Relaxed structures: MgTi on amorphous SiO2

The learned potential PET-MAD made the oxide and the electrode by melting and quenching. DFT then relaxed the atoms toward forces of 0.1 eV/Å.

A periodic stack of oxide and electrode (Mg30O68Si34Ti29), relaxed in r2SCAN:
161
Lattice="10.5 0 0 0 10.5 0 0 0 24.8422" pbc="T T T"
Si 6.023 5.233 0.156
O 8.479 3.115 0.278
Si 3.199 6.338 0.274
O 2.34 4.966 0.486
O 4.864 9.966 0.495
O 4.724 6.031 0.602
O 7.401 10.443 0.555
Si 10.14 7.486 0.669
O 8.518 7.613 0.696
Si 3.544 0.407 0.803
O 10.467 5.906 0.847
O 0.398 3.267 1.22
O 2.349 9.977 1.324
Si 0.999 4.784 1.379
O 7.087 5.396 1.36
O 2.706 7.393 1.373
Si 9.373 2.813 1.589
Si 7.648 6.836 1.827
O 0.363 8.364 1.829
O 3.732 1.558 1.949
O 9.176 1.238 2.017
Si 7.702 0.5 2.059
Si 1.947 8.62 2.091
O 6.381 7.712 2.329
O 6.707 1.724 2.437
O 8.865 3.815 2.749
O 1.272 4.995 2.968
O 8.697 6.716 3.028
O 5.062 3.58 3.137
O 7.424 9.885 3.222
Si 3.877 2.422 3.311
O 2.37 8.738 3.637
Si 6.214 2.542 3.737
Si 6.443 8.633 3.658
O 2.457 2.862 3.927
O 4.962 9.006 4.146
Si 1.409 4.091 4.31
O 4.932 1.637 4.427
Si 8.833 3.898 4.366
Si 8.599 6.887 4.634
O 7.476 2.957 4.672
O 10.407 3.529 4.753
Si 3.476 8.77 4.844
O 7.145 7.746 4.883
O 8.461 5.303 5.071
O 9.743 7.711 5.266
O 2.108 4.948 5.488
O 3.399 7.308 5.593
O 3.246 9.971 5.889
Mg 4.545 0.942 6.434
Si 2.102 6.483 6.424
Mg 10.394 8.18 6.954
Mg 6.664 8.124 7.061
Mg 2.876 4.066 7.423
Mg 0.165 1.177 7.756
Mg 2.71 9.574 7.847
Mg 10.099 4.198 8.111
Ti 4.12 6.85 8.056
Mg 7.428 2.076 8.188
Mg 6.333 4.941 8.541
Ti 1.561 6.577 8.804
Mg 8.257 9.77 8.901
Ti 5.39 10.102 9.225
Ti 4.614 2.409 9.34
Mg 9.022 6.852 9.466
Ti 1.929 2.688 9.78
Mg 0.49 9.35 9.849
Ti 6.054 7.494 10.051
Ti 3.513 5.135 10.164
Ti 3.404 8.108 10.346
Ti 8.359 4.052 10.472
Mg 9.642 1.484 10.615
Ti 2.899 0.384 10.781
Ti 0.462 4.779 10.808
Ti 6.65 1.507 11.001
Ti 6.043 4.22 11.535
Ti 7.952 9.235 11.74
Ti 3.708 2.851 11.837
Ti 5.174 9.567 11.8
Ti 0.206 7.318 11.922
Ti 7.731 6.505 12.11
Ti 4.901 6.616 12.513
Mg 0.874 2.652 12.628
Ti 2.33 5.439 12.704
Mg 0.261 10.14 12.809
Ti 8.159 2.988 12.927
Mg 2.813 8.692 13.219
Ti 9.888 5.205 13.314
Mg 5.601 1.274 13.734
Ti 4.578 4.084 13.922
Ti 8.98 7.824 14.116
Ti 6.318 8.385 14.1
Mg 8.211 0.266 14.178
Mg 2.723 1.204 14.343
Ti 6.716 5.722 14.444
Ti 1.027 6.911 14.695
Ti 3.83 6.359 14.994
Ti 1.8 4.291 15.079
Mg 10.064 2.321 15.212
Mg 7.112 3.128 15.637
Mg 0.53 9.738 15.77
Mg 9.365 5.387 16.108
Mg 3.61 9.067 16.136
Mg 4.294 4.131 16.746
Mg 7.306 9.709 16.901
Mg 5.026 1.175 16.956
Mg 1.912 2.104 17.123
Mg 6 6.89 17.055
Mg 1.824 5.949 17.508
O 6.698 0.857 18.094
O 8.933 1.84 18.994
O 1.358 1.909 19.259
O 5.972 7.029 19.297
Si 6.531 8.629 19.262
Si 7.346 1.557 19.38
O 4.022 2.456 19.638
O 6.591 2.977 19.71
O 1.088 5.93 19.655
Si 10.269 2.086 19.835
O 4.859 4.92 20.222
O 5.455 9.512 20.289
Si 2.597 2.215 20.358
Si 5.183 3.344 20.39
O 10.19 3.636 20.367
O 7.649 8.704 20.569
Si 0.917 4.612 20.73
Si 5.746 6.199 20.679
O 7.272 0.79 20.842
O 10.309 0.976 20.983
O 2.186 3.658 20.985
Si 1.147 6.957 21.012
O 2.636 7.512 21.073
O 7.157 5.621 21.246
O 0.142 8.156 21.348
Si 6.71 9.826 21.324
O 2.799 1.114 21.5
O 5.036 7.136 21.813
O 5.016 3.031 21.976
O 0.81 5.66 21.974
Si 3.631 7.768 22.326
Si 10.214 0.638 22.542
Si 7.903 5.864 22.667
O 8.575 7.298 22.662
Si 9.754 8.353 22.715
O 3.523 9.354 22.695
O 7.42 2.809 22.761
O 9.198 9.89 22.764
Si 2.674 0.233 22.854
O 6.446 9.65 22.945
O 1.095 10.488 23.046
O 9.006 4.718 23.055
O 9.896 2.062 23.247
Si 5.903 2.767 23.29
Si 8.766 3.187 23.538
O 3.108 6.929 23.61
O 6.712 5.938 23.736
O 5.662 1.337 23.906
O 0.122 8.019 24.051
O 3.101 1.024 24.203
Si 6.132 10.389 24.376
O 5.604 3.757 24.526

A periodic stack of oxide and electrode (Mg30O68Si34Ti29), relaxed in r2SCAN:
161
Lattice="10.5 0 0 0 10.5 0 0 0 26.9958" pbc="T T T"
Si 7.403 8.768 0.012
O 4.487 2.661 0.083
O 0.404 5.298 0.07
O 2.269 7.153 0.318
O 7.104 7.288 0.611
O 5.45 5.129 0.707
Si 3.384 8.227 0.802
Si 5.2 3.598 1.173
O 7.216 9.909 1.159
O 6.66 2.956 1.428
O 9.301 3.628 1.397
Si 5.941 6.504 1.423
Si 0.166 4.513 1.458
O 4.642 7.473 1.503
O 1.5 3.634 1.716
O 2.775 9.273 1.857
Si 8.072 2.956 2.219
O 2.578 1.389 2.435
O 4.137 3.559 2.405
O 8.461 1.407 2.475
Si 7.762 10.447 2.581
Si 2.629 2.985 2.669
O 10.466 5.574 2.656
O 6.607 6.085 2.847
Si 2.359 10.371 2.946
O 8.843 9.348 3.066
O 0.812 10.122 3.316
O 7.771 3.776 3.593
O 6.584 0.089 3.692
Si 10.159 9.235 3.992
Si 7.309 5.264 4.061
Si 10.254 6.143 4.145
O 0.113 7.71 4.146
O 2.3 3.391 4.201
O 3.265 10.19 4.263
O 8.686 5.969 4.584
O 4.652 7.359 4.848
O 10.455 1.815 5.125
O 0.845 5.441 5.121
O 6.154 5.156 5.225
Si 6.474 0.212 5.312
Si 2.04 4.402 5.438
O 9.783 9.794 5.476
O 5.06 0.95 5.692
Si 4.829 5.963 5.708
Si 3.6 0.192 5.753
O 3.463 5.112 5.804
Si 9.425 0.802 5.949
O 7.818 0.99 5.861
O 6.368 9.185 5.906
Si 5.029 8.306 6.155
O 2.354 1.026 6.351
Si 1.009 1.933 6.414
O 3.837 9.31 6.603
O 1.501 3.45 6.655
O 5.141 6.914 7.093
O 10.282 1.214 7.359
Mg 9.651 8.025 8.397
Mg 6.95 4.021 8.714
Mg 5.197 6.663 9.238
Mg 9.618 0.676 9.312
Mg 2.248 8.499 9.515
Mg 4.842 10.127 9.856
Mg 3.512 3.941 10.104
Mg 0.687 5.881 10.35
Ti 7.648 9.289 10.512
Mg 8.23 6.414 10.585
Mg 6.747 1.734 10.656
Mg 1.687 1.127 10.924
Ti 10.35 8.805 10.921
Mg 9.214 3.463 11.211
Ti 6.021 4.673 11.285
Ti 3.075 6.554 11.852
Ti 5.647 7.511 11.982
Ti 3.369 9.377 12.145
Ti 9.171 0.398 12.228
Ti 1.708 3.93 12.387
Ti 4.118 2.127 12.687
Ti 8.549 8.211 12.842
Mg 6.164 10.304 12.881
Ti 10.022 5.556 13.178
Ti 1.021 8.08 13.232
Ti 6.973 3.071 13.286
Ti 7.182 5.784 13.464
Mg 4.45 4.89 13.583
Ti 1.806 0.393 13.675
Mg 10.053 2.516 13.986
Ti 3.949 7.739 14.173
Ti 2.039 5.956 14.607
Ti 9.856 9.911 14.64
Ti 2.44 3.103 14.834
Mg 6.784 8.383 15.175
Mg 4.177 0.056 15.276
Mg 7.376 0.978 15.286
Ti 9.641 7.098 15.331
Ti 5.09 2.944 15.376
Ti 8.172 4.504 15.446
Ti 1.672 8.75 15.714
Ti 0.339 4.61 15.965
Ti 5.846 5.677 16.121
Mg 1.33 1.078 16.461
Ti 9.27 2.407 16.811
Ti 3.413 4.682 16.789
Mg 4.129 7.795 17.18
Ti 6.662 3.206 17.542
Mg 9.602 9.751 17.454
Ti 8.877 4.803 17.934
Mg 1.036 6.671 17.907
Mg 7.52 7.536 17.919
Mg 3.928 1.919 17.992
Mg 6.803 0.404 18.207
Mg 1.155 3.406 18.482
Mg 1.893 9.678 18.785
Mg 5.311 5.366 18.957
Mg 8.808 2.578 19.603
Si 9.883 8.587 19.749
O 9.304 4.598 19.865
O 2.503 0.516 20.06
O 10.421 6.968 20.061
Mg 5.884 2.696 20.364
O 1.124 2.717 20.847
Si 9.681 5.783 20.868
Si 1.849 1.237 21.28
O 9.544 8.955 21.373
O 8.401 6.289 21.729
O 9.293 2.819 21.895
O 0.23 5.083 21.928
Si 0.287 3.485 22.031
O 0.673 0.434 22.111
O 2.941 1.756 22.412
O 6.717 2.614 22.428
Si 9.892 10.02 22.497
O 8.551 0.463 22.719
Si 8.245 2.007 22.828
O 3.409 6.884 22.798
O 6.218 7.333 22.76
Si 7.577 6.495 23.083
O 3.332 4.272 23.245
Si 2.562 2.863 23.53
O 0.956 3.109 23.459
Si 4.791 7.463 23.503
O 7.093 5.051 23.668
Si 6.776 3.511 23.88
Si 3.297 5.714 23.974
O 4.56 8.982 23.988
O 10.088 9.327 23.953
O 8.464 7.236 24.214
O 8.13 2.676 24.323
O 4.673 6.303 24.697
O 5.5 3.232 24.783
O 2.993 2.37 24.997
Si 9.536 8.198 24.965
O 2.134 5.665 25.083
O 4.97 0.704 25.331
Si 4.903 9.607 25.437
O 0.314 7.396 25.502
Si 4.497 2.213 25.551
O 6.356 9.066 25.831
Si 1.291 6.389 26.264
O 8.851 8.825 26.304
O 3.828 9.113 26.523

A periodic stack of oxide and electrode (Mg30O68Si34Ti29), relaxed in r2SCAN:
161
Lattice="10.5 0 0 0 10.5 0 0 0 27.5155" pbc="T T T"
O 4.994 1.546 0.123
O 8.112 8.514 0.578
Si 9.534 7.748 0.834
Si 6.656 8.969 1.103
O 2.946 0.367 1.166
Si 5.616 1.408 1.608
O 10.387 8.869 1.58
O 6.448 0.017 1.679
O 9.759 6.399 1.756
O 6.247 2.834 2.179
O 6.449 7.871 2.246
O 0.839 0.526 2.424
O 1.864 6.162 2.458
O 4.014 4.478 2.573
Si 2.446 0.826 2.677
O 4.33 1.685 2.712
Si 10.363 9.851 2.834
Si 0.303 5.8 2.872
O 0.236 4.181 3.02
Si 4.905 3.231 3.094
Si 3.245 5.784 3.231
O 4.32 6.986 3.335
O 8.905 10.453 3.311
O 2.05 2.292 3.371
Si 5.833 7.475 3.649
O 3 10.202 3.752
Si 0.687 2.958 4.003
O 0.445 9.067 4.12
O 10.416 6.374 4.34
O 9.813 2.15 4.353
O 6.713 6.348 4.439
O 5.965 8.813 4.564
Si 8.851 0.872 4.675
O 5.164 3.465 4.661
O 2.81 5.487 4.746
O 7.296 1.243 5.105
O 1.272 3.44 5.45
Si 3.283 10.168 5.35
O 4.432 0.853 5.514
Si 0.366 9.485 5.683
O 9.6 0.01 5.852
Si 10.276 6.537 5.947
Si 2.152 4.683 5.975
Si 7.078 6.223 6.039
Si 5.965 1.067 6.078
O 4 8.886 6.112
O 1.794 10.218 6.05
Si 5.636 8.808 6.164
Si 5.108 3.815 6.254
O 8.694 6.143 6.29
O 0.047 8.074 6.428
O 6.231 4.938 6.576
O 3.565 4.177 6.736
O 0.998 5.656 6.651
O 6.373 7.511 6.783
O 6.231 10.158 6.881
O 5.752 2.45 6.971
Mg 1.539 1.539 9.285
Mg 6.313 2.611 9.368
Mg 10.193 9.547 9.569
Mg 7.03 10.146 9.79
Mg 3.338 4.396 9.919
Mg 2.481 8.216 9.993
Mg 0.383 5.764 10.146
Ti 9.357 1.803 10.595
Mg 4.002 1.047 10.98
Mg 8.183 7.413 11.046
Mg 5.083 6.894 11.244
Mg 7.852 4.25 11.41
Ti 1.243 3.329 11.646
Ti 6.746 1.508 12.028
Ti 0.921 0.639 12.062
Ti 8.795 10.21 12.082
Mg 0.466 8.192 12.22
Ti 2.54 5.941 12.33
Mg 4.69 3.763 12.588
Ti 3.22 9.213 12.59
Ti 6.237 9.323 12.55
Mg 9.958 5.676 13.018
Ti 2.705 1.813 13.505
Mg 9.569 2.502 13.466
Mg 6.794 5.961 13.545
Ti 8.386 8.287 13.949
Ti 4.497 8.064 14.219
Ti 5.016 0.689 14.346
Ti 7.747 0.526 14.39
Ti 1.519 4.29 14.374
Ti 1.85 7.18 14.64
Ti 0.003 9.864 14.585
Ti 6.722 3.146 14.921
Mg 4.121 5.364 15.025
Ti 2.458 9.877 15.223
Ti 9.16 4.604 15.616
Ti 1.011 1.903 15.715
Ti 3.814 2.539 15.817
Ti 9.779 7.206 15.757
Mg 6.248 9.142 16.042
Mg 6.783 6.404 16.409
Ti 8.864 2.077 16.491
Ti 1.393 5.518 16.779
Ti 6.2 1.431 16.875
Ti 3.588 7.737 16.89
Mg 8.888 9.64 17.062
Ti 3.884 0.141 17.235
Ti 1.024 8.378 17.437
Ti 7.297 3.802 17.619
Mg 4.516 4.909 17.859
Mg 2.312 3.043 18.191
Mg 0.752 0.615 18.317
Mg 9.385 6.49 18.39
Mg 10.082 3.66 18.509
Mg 6.047 9.609 18.984
Mg 7.999 1.402 19.307
Mg 4.834 2.023 19.258
Mg 1.9 6.121 19.399
Mg 3.055 9.373 19.49
Si 0.281 8.86 19.89
O 7.542 10.224 20.29
O 0.333 0.104 20.484
O 6.847 7.824 20.81
O 9.486 8.457 20.936
O 1.803 8.579 21.002
Si 7.983 9.004 21.221
O 5.256 5.656 21.424
O 2.687 6.167 21.426
O 4.334 8.126 21.697
O 1.133 2.24 21.789
Si 5.704 7.195 21.764
Si 0.594 0.709 21.949
O 3.361 3.68 21.994
Si 2.752 7.75 21.966
Si 3.86 5.204 22.119
Si 1.998 3.191 22.76
O 7.737 9.248 22.829
O 9.83 0.579 23.028
O 1.565 10.37 23.023
O 1.168 4.513 23.247
O 6.241 7.204 23.293
O 2.454 7.719 23.553
O 3.982 5.634 23.685
Si 7.048 8.405 24.023
O 2.399 2.405 24.115
Si 0.334 10.346 24.134
Si 3.187 6.713 24.615
O 10.143 6.101 24.68
O 10.463 8.876 24.682
Si 0.845 5.015 24.773
O 5.986 9.275 24.902
O 8.144 7.768 25.025
Si 9.72 7.556 25.293
O 0.602 0.889 25.36
O 2.092 5.846 25.425
Si 1.518 2.235 25.471
O 0.656 3.628 25.636
O 4.089 7.58 25.624
Si 4.855 8.957 26.024
O 3.79 10.177 26.205
O 2.559 2.015 26.68
O 10.067 7.438 26.865
Si 3.538 0.88 27.275
O 5.57 8.754 27.455
